Relaxed structures from a DFT study of Ta on Al's site in YAl3N4 (Cm)

They can include metastable forms and reference structures, such as a clean host or a free molecule. Learned potentials proposed many of the starting structures, and made any amorphous part.

A periodic cell (Al26N36TaY9, charge +2), relaxed in r2SCAN:
72
Lattice="0 -9.8123 0 9.1326 0 5.0285 -8.6343 -4.9061 5.0669" pbc="T T T"
N 0.153 -4.907 1.348
N 0.16 -8.184 1.37
N 0.159 -1.63 1.37
Al 1.901 -8.169 2.009
Al 1.9 -1.644 2.009
Al 1.861 -4.906 2.078
Al -1.358 -8.122 2.414
Al -1.335 -4.907 2.446
Al -1.359 -1.689 2.416
N 4.733 -8.175 3.406
N -1.201 -6.542 3.448
N 4.721 -4.908 3.424
N -1.202 -3.271 3.448
N 4.732 -1.639 3.405
N -1.208 -9.811 3.452
N -4.68 -9.811 3.928
N 1.309 -8.166 3.947
N 1.309 -1.647 3.948
N -4.638 -6.54 3.964
N 1.303 -4.906 3.959
N -4.638 -3.272 3.964
Al 6.339 -8.183 4.442
Al 6.338 -1.631 4.442
Al -5.528 -11.461 4.467
Ta 0.432 -9.813 4.53
Al -5.53 -8.163 4.469
Al 0.381 -6.479 4.496
Al -5.52 -4.907 4.46
Al 6.331 -4.907 4.458
Al 0.38 -3.333 4.495
Y 3.294 -8.139 5.04
Y 3.239 -4.907 5.045
Y 3.292 -1.673 5.041
Y -8.622 -11.451 5.07
Y -2.797 -9.815 5.055
Y -8.622 -8.176 5.07
Y -2.72 -6.538 5.053
Y -8.625 -4.908 5.066
Y -2.721 -3.277 5.053
N 3.337 -9.812 6.336
N -2.561 -11.435 6.384
N -2.562 -8.193 6.383
N 3.366 -6.536 6.394
N -2.547 -4.908 6.391
N 3.364 -3.277 6.395
N -5.806 -11.443 6.512
N 0.082 -9.814 6.529
N -5.805 -8.182 6.513
N 6.022 -8.181 6.499
N 0.106 -6.545 6.5
N -5.802 -4.906 6.516
N 6.036 -4.905 6.501
N 0.105 -3.269 6.5
N 6.023 -1.631 6.499
Al 5.048 -9.813 7.107
Al 5.067 -6.526 7.136
Al -0.856 -4.907 7.141
Al 5.065 -3.283 7.136
Al -0.891 -11.493 7.168
Al -0.893 -8.132 7.168
Al -4.035 -11.441 7.504
Al 1.955 -9.813 7.549
Al -4.035 -8.185 7.505
Al 1.879 -6.538 7.493
Al -4.023 -4.907 7.5
Al 1.877 -3.275 7.494
N 1.992 -11.453 8.475
N 1.992 -8.172 8.474
N 1.992 -4.906 8.476
N -1.418 -11.452 9.014
N -1.418 -8.172 9.015
N -1.414 -4.906 9.006

A periodic cell (Al26N36TaY9), relaxed in r2SCAN:
72
Lattice="0 -9.8123 0 9.1326 0 5.0285 -8.6343 -4.9061 5.0669" pbc="T T T"
Y -0.002 -9.812 0.037
N 0.19 -8.121 1.309
N 0.192 -1.684 1.318
N 0.139 -4.904 1.354
Al 1.873 -8.132 2.059
Al 1.849 -4.905 2.095
Al 1.879 -1.675 2.059
Al -1.304 -8.122 2.402
Al -1.376 -4.904 2.435
Al -1.308 -1.681 2.405
N -1.159 -9.804 3.242
N 4.705 -8.166 3.43
N -1.256 -6.513 3.444
N 4.722 -4.907 3.432
N -1.253 -3.293 3.445
N 4.708 -1.648 3.428
N 1.204 -8.026 3.926
N 1.21 -1.786 3.938
N -4.568 -9.81 4.005
N 7.202 -9.811 3.971
N -4.634 -6.53 3.969
N 1.288 -4.905 3.966
N -4.634 -3.279 3.97
Al -5.475 -11.444 4.504
Al -5.477 -8.178 4.503
Al 6.311 -8.173 4.479
Al 0.346 -6.461 4.481
Al -5.527 -4.906 4.482
Al 6.317 -4.907 4.468
Al 0.345 -3.355 4.488
Al 6.314 -1.637 4.476
Ta 0.534 -9.824 4.638
Y 3.195 -11.385 5.031
Y -2.59 -9.816 4.995
Y 3.181 -8.24 5.024
Y 3.226 -4.907 5.046
Y -2.725 -13.091 5.068
Y -2.725 -6.541 5.068
N -2.543 -11.427 6.393
N 3.505 -9.813 6.448
N -2.539 -8.207 6.392
N 3.35 -6.562 6.372
N -2.567 -4.91 6.419
N 3.35 -3.253 6.374
N -5.791 -11.43 6.531
N -5.789 -8.192 6.532
N 6.067 -8.146 6.498
N 0.099 -6.531 6.54
N -5.824 -4.905 6.545
N 6.006 -4.904 6.48
N 0.099 -3.284 6.539
N 6.065 -1.662 6.496
N 0.186 -9.815 6.657
Al 5.175 -9.808 7.142
Al 5.055 -6.548 7.117
Al 5.055 -3.264 7.12
Al -0.872 -11.488 7.182
Al -0.869 -8.138 7.184
Al -0.871 -4.907 7.18
Al -4.029 -11.43 7.511
Al -4.027 -8.196 7.511
Al 1.901 -6.54 7.506
Al -4.054 -4.906 7.527
Al 1.9 -3.272 7.507
Al 2.045 -9.812 7.564
N 2.058 -11.451 8.501
N 2.056 -8.174 8.502
N 1.988 -4.906 8.498
N -1.431 -11.452 9.024
N -1.429 -8.172 9.026
Y 0.523 -11.422 10.061
Y 0.524 -8.195 10.066

A periodic cell (Al26N36TaY9, atomic moments summing to 1.3 μB), relaxed in r2SCAN:
72
Lattice="0 -9.8123 0 9.1326 0 5.0285 -8.6343 -4.9061 5.0669" pbc="T T T"
Y 0.009 -9.809 0.014
N 0.18 -8.143 1.326
N 0.149 -4.916 1.343
N 0.182 -1.668 1.314
Al 1.891 -1.687 2.033
Al 1.871 -8.153 2.065
Al 1.851 -4.912 2.09
Al -1.321 -8.137 2.408
Al -1.358 -4.917 2.426
Al -1.322 -1.674 2.406
N -1.199 -9.804 3.281
N 4.695 -8.182 3.447
N -1.229 -6.533 3.439
N 4.703 -4.901 3.449
N -1.239 -3.301 3.405
N 4.717 -1.64 3.418
N 1.24 -8.1 3.95
N 1.284 -1.794 3.874
N -4.572 -9.817 4.002
N -4.621 -6.53 3.973
N 1.276 -4.913 3.959
N -4.607 -3.272 3.98
Al -5.476 -11.448 4.509
Al -5.47 -8.18 4.504
Al 6.316 -8.17 4.466
Al 0.371 -6.493 4.477
Al -5.505 -4.898 4.487
Al 6.313 -4.906 4.467
Al 0.353 -3.321 4.457
Al 6.318 -1.633 4.47
Ta 0.475 -9.899 4.594
Y 3.221 -11.4 5.04
Y -2.612 -9.846 5.034
Y -2.678 -13.063 5.071
Y 3.207 -8.197 5.065
Y -2.706 -6.544 5.063
Y 3.204 -4.885 5.052
N -2.599 -11.436 6.445
N 3.465 -9.795 6.448
N -2.543 -8.204 6.392
N 3.357 -6.533 6.388
N -2.558 -4.898 6.407
N 3.359 -3.24 6.39
N -5.806 -11.444 6.541
N -5.784 -8.202 6.516
N 6.049 -8.15 6.491
N 0.103 -6.532 6.54
N -5.815 -4.91 6.537
N 6.016 -4.907 6.487
N 0.106 -3.272 6.538
N 6.047 -1.65 6.486
N 0.165 -9.777 6.66
Al -0.885 -11.459 7.146
Al 5.063 -6.535 7.125
Al 5.068 -3.262 7.128
Al 5.152 -9.809 7.154
Al -0.875 -8.137 7.188
Al -0.862 -4.896 7.168
Al -4.067 -11.439 7.538
Al -4.03 -8.194 7.509
Al 1.901 -6.532 7.519
Al -4.043 -4.903 7.517
Al 1.895 -3.259 7.511
Al 2.006 -9.796 7.564
N 2.056 -11.439 8.503
N 2.06 -8.16 8.512
N 2.01 -4.894 8.498
N -1.428 -14.713 9.028
N -1.431 -11.447 9.017
N -1.435 -8.168 9.026
Y 0.518 -11.437 10.061
Y 0.517 -8.199 10.069

A periodic cell (Al26N36TaY9, charge -2), relaxed in r2SCAN:
72
Lattice="0 -9.8123 0 9.1326 0 5.0285 -8.6343 -4.9061 5.0669" pbc="T T T"
Y -0.06 -9.826 0.076
N 0.155 -8.132 1.336
N 0.112 -4.912 1.288
N 0.153 -1.699 1.338
Al 1.857 -8.15 2.092
Al 1.804 -4.912 2.068
Al 1.851 -1.673 2.093
Al -3.72 -9.827 2.208
Al -1.429 -8.103 2.313
Al -1.433 -1.724 2.31
Al -1.372 -4.913 2.406
N -1.827 -9.819 2.822
N 4.662 -8.182 3.407
N -1.253 -6.534 3.388
N -1.256 -3.292 3.389
N 4.659 -1.642 3.403
N 4.677 -4.914 3.456
N 1.355 -8.09 3.922
N 1.204 -4.91 3.926
N 1.342 -1.731 3.926
N -4.617 -6.53 3.976
N -4.624 -3.3 3.973
N 7.168 -0.008 3.952
N -4.506 -9.819 4.126
Al 6.272 -8.156 4.438
Al 0.36 -6.574 4.418
Al 0.354 -3.257 4.425
Al 6.273 -1.676 4.431
Al -5.433 -11.428 4.529
Al -5.434 -8.211 4.532
Al -5.533 -4.915 4.507
Al 6.294 -4.914 4.461
Y -2.698 -13.062 5.049
Y -2.369 -9.823 4.989
Ta 0.613 -9.815 4.967
Y 3.122 -4.924 5.002
Y -2.69 -6.578 5.054
Y 3.279 -11.397 5.157
Y 3.283 -8.255 5.16
N 5.976 -1.828 6.349
N -2.616 -11.441 6.42
N -2.616 -8.203 6.421
N 5.974 -8.011 6.358
N 3.31 -6.509 6.393
N -2.582 -4.913 6.389
N 3.304 -3.33 6.392
N -5.838 -11.438 6.538
N -5.836 -8.197 6.541
N -5.842 -4.913 6.523
N 6.001 -4.915 6.48
N 3.681 -9.83 6.569
N 0.082 -6.544 6.552
N 0.08 -3.285 6.55
N 0.128 -9.821 6.854
Al 5.03 -6.507 7.102
Al 5.025 -3.324 7.098
Al -0.924 -11.498 7.167
Al -0.924 -8.141 7.164
Al -0.889 -4.915 7.165
Al -4.097 -11.436 7.505
Al -4.094 -8.205 7.504
Al 1.871 -6.543 7.527
Al -4.081 -4.912 7.499
Al 1.869 -3.288 7.529
Al 2.13 -9.822 7.563
N 2.098 -11.468 8.516
N 2.103 -8.175 8.513
N 1.955 -4.917 8.547
N -1.445 -11.458 9.009
N -1.444 -8.185 9.007
Y 0.519 -11.448 10.028
Y 0.524 -8.188 10.024

A periodic cell (Al26N36TaY9, charge -2, atomic moments summing to 1.2 μB), relaxed in r2SCAN:
72
Lattice="0 -9.8123 0 9.1326 0 5.0285 -8.6343 -4.9061 5.0669" pbc="T T T"
Y -0.059 -9.822 0.085
N 0.159 -8.126 1.343
N 0.114 -4.915 1.299
N 0.159 -1.706 1.341
Al 1.861 -8.144 2.09
Al 1.811 -4.912 2.066
Al 1.859 -1.68 2.088
Al -3.693 -9.825 2.236
Al -1.421 -8.103 2.321
Al -1.422 -1.728 2.32
Al -1.368 -4.915 2.418
N -1.803 -9.822 2.867
N 4.667 -8.181 3.409
N -1.25 -6.539 3.413
N 4.699 -4.914 3.436
N -1.251 -3.291 3.413
N 4.666 -1.647 3.407
N 1.343 -8.061 3.934
N 1.215 -4.911 3.929
N 1.335 -1.76 3.934
N 7.192 -6.552 3.959
N -4.639 -6.528 3.967
N -4.643 -3.298 3.966
N 7.172 -0.009 3.957
N -4.483 -9.819 4.156
Al 6.279 -8.156 4.443
Al 0.36 -6.541 4.45
Al 6.279 -1.675 4.441
Al -5.449 -11.415 4.496
Al -5.449 -8.224 4.497
Al -5.554 -4.914 4.493
Al 6.302 -4.915 4.468
Al 0.357 -3.286 4.452
Ta 0.738 -9.817 4.858
Y -2.381 -9.824 5.028
Y 3.144 -4.918 4.991
Y -2.724 -3.271 5.049
Y -2.72 -6.557 5.051
Y 3.305 -11.373 5.188
Y 3.309 -8.274 5.193
N -2.607 -11.466 6.405
N -2.608 -8.179 6.404
N 5.994 -8.008 6.368
N 3.308 -6.496 6.391
N -2.592 -4.914 6.398
N 3.306 -3.337 6.389
N 5.995 -1.827 6.365
N -5.835 -11.439 6.53
N -5.834 -8.199 6.531
N 0.068 -6.548 6.539
N -5.85 -4.913 6.525
N 6.004 -4.915 6.492
N 0.068 -3.283 6.539
N 3.732 -9.828 6.611
N -0.008 -9.822 6.812
Al 5.025 -6.507 7.1
Al 5.023 -3.324 7.099
Al -0.932 -11.484 7.192
Al -0.933 -8.159 7.19
Al -0.896 -4.915 7.165
Al 2.043 -9.822 7.446
Al -4.087 -11.443 7.498
Al -4.086 -8.199 7.496
Al 1.861 -6.547 7.513
Al -4.089 -4.914 7.51
Al 1.86 -3.281 7.513
N 2.079 -11.452 8.479
N 2.08 -8.19 8.479
N 1.934 -4.914 8.537
N -1.444 -8.183 9.024
Y 0.534 -11.446 10.026
Y 0.533 -8.197 10.023

A periodic cell (Al26N36TaY9, charge -4), relaxed in r2SCAN:
72
Lattice="0 -9.8123 0 9.1326 0 5.0285 -8.6343 -4.9061 5.0669" pbc="T T T"
N 0.157 -8.173 1.111
N 0.139 -4.892 1.112
N 0.18 -1.668 1.223
Al 1.878 -8.229 1.875
Al 1.854 -4.95 1.88
Al 1.902 -1.622 1.985
Al -1.426 -8.143 2.134
Al -3.727 -9.799 2.203
Al -1.401 -4.934 2.191
Al -1.422 -1.659 2.204
N -1.773 -9.795 2.854
N -1.274 -6.545 3.101
N -1.263 -3.308 3.179
N 4.599 -8.173 3.415
N 4.61 -1.642 3.426
N 4.553 -4.935 3.465
N 1.362 -8.241 3.625
N 1.209 -4.98 3.708
Al 0.448 -3.287 3.796
N 1.365 -1.725 3.809
N -4.456 -6.543 4.001
N 7.055 -6.511 4.018
N -4.435 -3.273 3.997
N 7.013 -3.334 4.023
N -4.432 -9.819 4.103
N 6.949 -9.787 4.139
Al 0.339 -6.754 4.061
Al -5.323 -11.435 4.523
Al 6.164 -8.128 4.506
Al 6.165 -4.922 4.501
Al 6.185 -1.682 4.499
Al -5.314 -8.205 4.572
Al -5.327 -4.909 4.552
Y -2.374 -9.81 5.023
Ta 0.532 -9.673 5.004
Y -2.456 -6.587 5.019
Y 2.997 -4.915 5.026
Y 3.193 -11.387 5.131
Y 3.137 -8.229 5.125
Y -2.486 -3.267 5.051
N -5.797 -11.471 6.445
N -2.621 -11.462 6.431
N -2.618 -8.173 6.45
N 5.925 -8.02 6.39
N 3.284 -6.502 6.42
N -2.504 -4.935 6.416
N 3.302 -3.311 6.39
N 5.954 -1.791 6.405
N 3.684 -9.795 6.51
N -5.783 -8.197 6.508
N -5.721 -4.933 6.472
N 5.926 -4.912 6.464
N 0.134 -9.825 6.958
Al 5.023 -6.516 7.12
Al 5.032 -3.307 7.107
N 0.074 -13.116 7.194
Al -0.963 -11.505 7.28
Al -0.926 -8.062 7.266
Al -0.946 -4.917 7.445
Al -4.124 -11.458 7.503
Al -4.099 -8.197 7.534
Al -4.033 -4.914 7.518
Al 2.21 -9.79 7.6
Al 1.949 -3.285 7.643
N 0.102 -6.491 7.671
Al 1.978 -6.525 7.721
N 2.244 -11.434 8.526
N 2.264 -8.201 8.594
N 2.238 -4.868 8.635
Y 0.47 -8.137 9.839
Y 0.506 -11.45 9.854
Y 0.443 -4.956 9.909

A periodic cell (Al26N36TaY9, charge -4, atomic moments summing to 1.1 μB), relaxed in r2SCAN:
72
Lattice="0 -9.8123 0 9.1326 0 5.0285 -8.6343 -4.9061 5.0669" pbc="T T T"
N 0.145 -4.905 1.081
N 0.171 -8.174 1.151
N 0.175 -1.632 1.203
Al 1.9 -8.208 1.899
Al 1.846 -4.931 1.874
Al 1.87 -1.612 1.995
Al -1.442 -8.147 2.135
Al -1.412 -4.912 2.143
Al -3.74 -9.809 2.198
Al -1.446 -1.665 2.156
N -1.785 -9.808 2.839
N -1.294 -6.524 3.072
N -1.302 -3.294 3.087
N 4.618 -8.172 3.399
N 4.552 -4.928 3.449
N 4.597 -1.655 3.429
N 1.384 -8.171 3.674
N 1.21 -4.954 3.679
N 1.298 -1.662 3.837
Al 0.338 -6.672 3.974
N -4.426 -6.553 4.013
N 7.025 -6.49 4.03
N -4.441 -3.282 4.004
Al 0.341 -3.278 3.962
N 7.028 -3.337 4.02
N -4.421 -9.809 4.105
N 6.934 -9.817 4.141
Al -5.307 -11.431 4.537
Al 6.175 -8.133 4.494
Al 6.15 -4.911 4.505
Al 6.18 -1.694 4.495
Al -5.312 -8.197 4.57
Al -5.312 -4.927 4.572
Ta 0.6 -9.686 4.917
Y -2.363 -9.788 5.009
Y -2.42 -6.597 5.025
Y 2.99 -4.929 5.019
Y -2.452 -3.292 5.022
Y 3.189 -11.412 5.14
Y 3.192 -8.226 5.133
N -2.569 -11.466 6.4
N -2.622 -8.183 6.449
N 5.902 -8.036 6.38
N 3.284 -6.507 6.414
N -2.509 -4.94 6.419
N 3.279 -3.329 6.399
N 5.908 -1.787 6.386
N -5.772 -11.463 6.452
N 3.659 -9.825 6.502
N -5.8 -8.179 6.505
N -5.724 -4.927 6.496
N 5.898 -4.912 6.451
N 0.156 -9.872 6.893
Al 5.026 -6.514 7.123
Al 5.022 -3.314 7.116
Al -0.949 -11.526 7.316
Al -0.936 -8.108 7.272
Al -0.946 -4.911 7.447
N 0.097 -13.109 7.51
Al -4.087 -11.454 7.49
Al -4.115 -8.195 7.521
Al -4.03 -4.92 7.524
Al 2.201 -9.802 7.611
N 0.096 -6.514 7.557
Al 1.98 -13.112 7.709
Al 1.975 -6.537 7.71
N 2.273 -11.427 8.55
N 2.268 -8.207 8.582
N 2.268 -4.915 8.65
Y 0.499 -11.484 9.832
Y 0.49 -8.119 9.856
Y 0.445 -4.922 9.881

A periodic cell (Al26N36TaY9, charge -3, atomic moments summing to 0.6 μB), relaxed in r2SCAN:
72
Lattice="0 -9.8123 0 9.1326 0 5.0285 -8.6343 -4.9061 5.0669" pbc="T T T"
N 0.173 -8.19 1.179
N 0.14 -4.856 1.156
N 0.171 -1.674 1.254
Al 1.9 -8.208 1.924
Al 1.853 -4.911 1.92
Al 1.878 -1.628 2.017
Al -1.445 -8.146 2.148
Al -3.733 -9.816 2.201
Al -1.406 -4.898 2.22
Al -1.428 -1.674 2.232
N -1.785 -9.801 2.856
N -1.291 -6.53 3.088
N -1.261 -3.291 3.262
N 4.643 -8.169 3.385
N 4.618 -1.643 3.443
N 4.591 -4.943 3.453
N 1.418 -8.15 3.707
N 1.214 -4.949 3.752
N 1.298 -1.677 3.879
Al 0.325 -6.691 4.029
N -4.486 -6.542 3.999
N 7.118 -6.524 4.004
N -4.486 -3.279 3.99
Al 0.422 -3.287 3.987
N 7.032 -3.334 4.012
N -4.456 -9.823 4.104
N 7.003 -9.788 4.095
Al -5.359 -11.438 4.512
Al 6.208 -8.135 4.477
Al -5.373 -4.913 4.547
Al 6.198 -4.929 4.493
Al 6.208 -1.68 4.492
Al -5.338 -8.204 4.576
Ta 0.581 -9.666 4.937
Y -2.402 -9.794 5.012
Y -2.483 -6.591 5.011
Y 3.042 -4.941 5.022
Y 3.205 -11.401 5.14
Y 3.231 -8.245 5.129
Y -2.558 -3.287 5.064
N -2.575 -11.445 6.404
N -2.63 -8.175 6.443
N 5.916 -8.037 6.363
N 3.29 -6.524 6.421
N -2.524 -4.961 6.408
N 3.3 -3.326 6.381
N 5.958 -1.798 6.399
N -5.804 -11.453 6.45
N 3.671 -9.832 6.519
N -5.793 -8.178 6.534
N -5.748 -4.933 6.492
N 5.933 -4.908 6.459
N 0.073 -13.122 6.946
N 0.148 -9.832 6.881
Al 5.033 -6.519 7.12
Al 5.024 -3.312 7.103
Al -0.926 -11.504 7.264
Al -0.943 -8.091 7.256
Al -0.924 -4.936 7.375
Al -4.095 -11.447 7.478
Al -4.096 -8.194 7.538
N 0.104 -6.527 7.543
Al -4.038 -4.929 7.515
Al 2.192 -9.802 7.604
Al 1.922 -3.296 7.603
Al 1.968 -6.535 7.706
N 2.193 -11.451 8.514
N 2.247 -8.214 8.587
N 2.19 -4.871 8.617
Y 0.531 -11.441 9.943
Y 0.475 -8.126 9.855
Y 0.451 -4.959 9.958

A periodic cell (Al26N36TaY9, charge -3, atomic moments summing to 1.7 μB), relaxed in r2SCAN:
72
Lattice="0 -9.8123 0 9.1326 0 5.0285 -8.6343 -4.9061 5.0669" pbc="T T T"
N 0.171 -8.158 1.23
N 0.135 -4.852 1.21
N 0.172 -1.691 1.296
Al 1.901 -8.188 1.962
Al 1.834 -4.878 1.984
Al 1.861 -1.669 2.074
Al -3.698 -9.828 2.233
Al -1.446 -8.129 2.183
Al -1.382 -4.867 2.298
Al -1.403 -1.707 2.292
N -1.785 -9.803 2.859
N -1.277 -6.524 3.162
N 4.65 -8.174 3.379
N 4.641 -4.944 3.441
N -1.237 -3.289 3.375
N 4.653 -1.642 3.432
N 1.413 -8.109 3.758
N 1.205 -4.927 3.838
N 1.299 -1.715 3.931
N 7.085 -9.778 4.036
Al 0.361 -6.623 4.044
N 7.172 -6.552 3.966
N -4.524 -6.535 4
N -4.568 -3.283 3.965
N 7.078 -3.329 4.015
N -4.431 -9.829 4.142
Al 6.24 -8.137 4.448
Al 0.369 -3.291 4.402
Al -5.407 -11.414 4.47
Al -5.365 -8.227 4.547
Al -5.448 -4.916 4.519
Al 6.244 -4.939 4.487
Al 6.249 -1.676 4.479
Ta 0.739 -9.737 4.856
Y -2.35 -9.795 5.031
Y -2.535 -6.585 5.013
Y 3.091 -4.954 5.005
Y -2.657 -3.291 5.061
Y 3.267 -11.377 5.174
Y 3.296 -8.253 5.18
N 5.948 -8.015 6.348
N -2.595 -11.456 6.394
N -2.615 -8.171 6.423
N 3.302 -6.504 6.432
N -2.556 -4.956 6.399
N 3.318 -3.345 6.364
N 5.997 -1.815 6.396
N -5.829 -11.437 6.457
N -5.796 -8.182 6.545
N -5.791 -4.933 6.498
N 5.97 -4.909 6.474
N 3.731 -9.828 6.58
N 0.082 -3.306 6.575
N -0.005 -9.818 6.848
Al 5.036 -6.509 7.12
Al 5.029 -3.318 7.093
Al -0.924 -11.476 7.203
Al -0.951 -8.155 7.27
N 0.071 -6.552 7.258
Al -0.911 -4.943 7.279
Al -4.101 -11.447 7.47
Al 2.069 -9.796 7.455
Al -4.079 -8.193 7.525
Al -4.059 -4.929 7.511
Al 1.907 -3.292 7.529
Al 1.912 -6.558 7.643
N 2.125 -11.452 8.455
N 2.203 -8.226 8.554
N 2.088 -4.871 8.578
Y 0.502 -8.139 9.909
Y 0.552 -11.42 9.974
Y 0.459 -4.949 10.052

A periodic cell (Al26N36TaY9, charge -1, atomic moments summing to 0.6 μB), relaxed in r2SCAN:
72
Lattice="0 -9.8123 0 9.1326 0 5.0285 -8.6343 -4.9061 5.0669" pbc="T T T"
Y -0.061 -9.821 0.087
N 0.117 -4.913 1.312
N 0.156 -8.133 1.357
N 0.156 -1.696 1.357
Al 1.862 -8.151 2.087
Al 1.818 -4.913 2.072
Al 1.859 -1.672 2.089
Al -3.723 -9.824 2.194
Al -1.433 -8.104 2.322
Al -1.433 -1.725 2.321
Al -1.372 -4.914 2.424
N -1.825 -9.82 2.861
N 4.67 -8.178 3.404
N -1.25 -6.541 3.416
N 4.704 -4.914 3.436
N -1.251 -3.287 3.417
N 4.67 -1.649 3.402
N 1.322 -8.093 3.942
N 1.226 -4.911 3.933
N 1.312 -1.725 3.947
N -4.637 -6.529 3.969
N -4.641 -3.298 3.968
N 7.174 -0.009 3.953
N -4.547 -9.819 4.118
Al 6.285 -8.155 4.434
Al 0.36 -6.537 4.447
Al 0.358 -3.291 4.449
Al 6.285 -1.676 4.433
Al -5.457 -11.439 4.523
Al -5.458 -8.2 4.524
Al -5.547 -4.915 4.5
Al 6.307 -4.914 4.463
Ta 0.631 -9.813 4.875
Y -2.466 -9.821 4.985
Y 3.156 -4.92 4.996
Y -2.718 -6.557 5.053
Y -2.722 -3.273 5.051
Y 3.296 -11.401 5.152
Y 3.298 -8.247 5.156
N -2.584 -11.444 6.396
N -2.585 -8.2 6.399
N 5.979 -8.017 6.359
N 3.305 -6.509 6.388
N -2.582 -4.915 6.397
N 3.302 -3.326 6.387
N 5.981 -1.817 6.357
N -5.829 -11.444 6.538
N -5.829 -8.194 6.54
N 0.082 -6.547 6.534
N -5.844 -4.913 6.532
N 6.003 -4.914 6.487
N 0.082 -3.285 6.534
N 3.676 -9.829 6.56
N 0.12 -9.825 6.768
Al 5.024 -6.509 7.099
Al 5.022 -3.321 7.098
Al -0.91 -11.505 7.179
Al -0.91 -8.139 7.177
Al -0.888 -4.915 7.165
Al -4.071 -11.437 7.497
Al -4.071 -8.204 7.497
Al 1.866 -6.537 7.522
Al -4.076 -4.914 7.504
Al 1.865 -3.294 7.523
Al 2.141 -9.823 7.578
N 2.074 -11.468 8.504
N 2.076 -8.176 8.502
N 1.941 -4.916 8.543
N -1.431 -11.454 9.008
N -1.431 -8.187 9.007
Y 0.523 -11.449 10.05
Y 0.525 -8.191 10.049

A periodic cell (Al26N36TaY9, charge -1, atomic moments summing to 1.8 μB), relaxed in r2SCAN:
72
Lattice="0 -9.8123 0 9.1326 0 5.0285 -8.6343 -4.9061 5.0669" pbc="T T T"
Y -0.016 -9.821 0.017
N 0.171 -8.131 1.288
N 0.129 -4.913 1.318
N 0.172 -1.698 1.291
Al 1.866 -8.135 2.033
Al 1.866 -1.691 2.035
Al 1.823 -4.913 2.082
Al -1.343 -8.13 2.37
Al -1.375 -4.913 2.411
Al -1.343 -1.698 2.373
N -1.244 -9.819 3.174
N 4.662 -8.193 3.446
N -1.254 -6.524 3.396
N -1.254 -3.303 3.4
N 4.661 -1.639 3.448
N 4.67 -4.916 3.466
N 1.257 -8.046 3.879
N 1.242 -4.912 3.949
N 1.252 -1.776 3.884
N -4.539 -9.821 4.023
N 7.168 -6.558 3.959
N -4.61 -6.54 3.981
N -4.613 -3.288 3.979
N 7.169 -3.27 3.961
N 7.177 -0.008 3.96
Al -5.459 -11.444 4.51
Ta 0.425 -9.818 4.521
Al -5.458 -8.198 4.51
Al 6.283 -8.179 4.469
Al 0.34 -6.514 4.454
Al -5.508 -4.915 4.493
Al 6.288 -4.914 4.468
Al 0.339 -3.314 4.458
Al 6.283 -1.65 4.469
Y -2.69 -13.068 5.07
Y 3.168 -11.404 5.075
Y -2.545 -9.821 5.059
Y 3.17 -8.237 5.074
Y -2.684 -6.58 5.07
Y 3.162 -4.916 5.05
N -2.608 -11.448 6.447
N 3.342 -6.558 6.39
N -2.582 -4.918 6.404
N 3.34 -3.273 6.388
N -5.811 -11.436 6.528
N 3.485 -9.822 6.482
N -5.811 -8.204 6.53
N -2.609 -8.197 6.452
N 6.031 -8.15 6.477
N 0.092 -6.54 6.545
N -5.834 -4.914 6.529
N 5.996 -4.914 6.485
N 0.091 -3.291 6.547
N 6.032 -1.68 6.477
N 0.163 -9.825 6.782
Al -0.886 -8.192 7.15
Al 5.05 -6.549 7.123
Al 5.05 -3.28 7.122
Al -0.886 -11.452 7.151
Al 5.17 -9.82 7.174
Al -0.883 -4.916 7.169
Al -4.079 -11.443 7.537
Al -4.08 -8.2 7.538
Al 1.889 -6.551 7.522
Al -4.068 -4.916 7.519
Al 1.888 -3.281 7.522
Al 1.975 -9.822 7.556
N 2.078 -11.468 8.512
N 2.079 -8.175 8.511
N 2.002 -4.916 8.51
Y 0.502 -11.43 10.026
Y 0.503 -8.209 10.027

A periodic cell (Al26N36TaY9, charge +1, atomic moments summing to 0.7 μB), relaxed in r2SCAN:
72
Lattice="0 -9.8123 0 9.1326 0 5.0285 -8.6343 -4.9061 5.0669" pbc="T T T"
N 0.168 -8.16 1.329
N 0.139 -4.907 1.341
N 0.166 -1.654 1.329
Al 1.883 -8.147 2.023
Al 1.881 -1.666 2.023
Al 1.849 -4.906 2.073
Al -1.33 -8.131 2.408
Al -1.366 -4.907 2.426
Al -1.332 -1.679 2.409
N -1.153 -9.811 3.364
N 4.719 -8.169 3.408
N -1.242 -6.527 3.433
N 4.713 -4.908 3.417
N -1.243 -3.286 3.432
N 4.718 -1.645 3.407
N 1.25 -8.055 3.92
N 1.291 -4.906 3.948
N 1.249 -1.758 3.923
N -4.626 -9.811 3.958
N -4.642 -6.536 3.953
N -4.643 -3.275 3.954
Al -5.507 -11.452 4.475
Al -5.508 -8.172 4.475
Al 6.324 -8.18 4.451
Al 0.354 -6.464 4.475
Al -5.528 -4.907 4.456
Al 6.315 -4.908 4.451
Al 0.353 -3.35 4.474
Al 6.323 -1.633 4.452
Ta 0.522 -9.813 4.562
Y -2.703 -9.813 5.011
Y 3.224 -8.192 5.01
Y 3.224 -4.908 5.036
Y 3.223 -1.619 5.011
Y -2.731 -6.54 5.053
Y -8.629 -4.907 5.065
Y -2.732 -3.275 5.053
N -2.554 -11.426 6.376
N 3.411 -9.811 6.386
N -2.555 -8.202 6.377
N 3.354 -6.558 6.365
N -2.563 -4.908 6.395
N 3.352 -3.256 6.366
N -5.802 -11.437 6.506
N -5.801 -8.188 6.507
N 6.045 -8.171 6.492
N 0.094 -6.538 6.509
N -5.82 -4.907 6.523
N 6.01 -4.905 6.477
N 0.095 -3.276 6.508
N 6.043 -1.641 6.493
N 0.131 -9.815 6.576
Al 5.098 -9.811 7.114
Al 5.055 -6.543 7.113
Al -0.868 -4.906 7.148
Al 5.053 -3.269 7.114
Al -0.883 -11.489 7.165
Al -0.885 -8.136 7.166
Al -4.036 -11.435 7.496
Al 1.99 -9.812 7.548
Al -4.037 -8.192 7.497
Al 1.885 -6.542 7.484
Al -4.043 -4.907 7.504
Al 1.883 -3.271 7.485
N 2.017 -11.452 8.479
N 2.017 -8.172 8.479
N 1.989 -4.906 8.467
N -1.429 -11.451 9.009
N -1.43 -8.173 9.011
N -1.426 -4.906 9.011
Y 0.51 -11.44 10.075
Y 0.509 -8.187 10.074
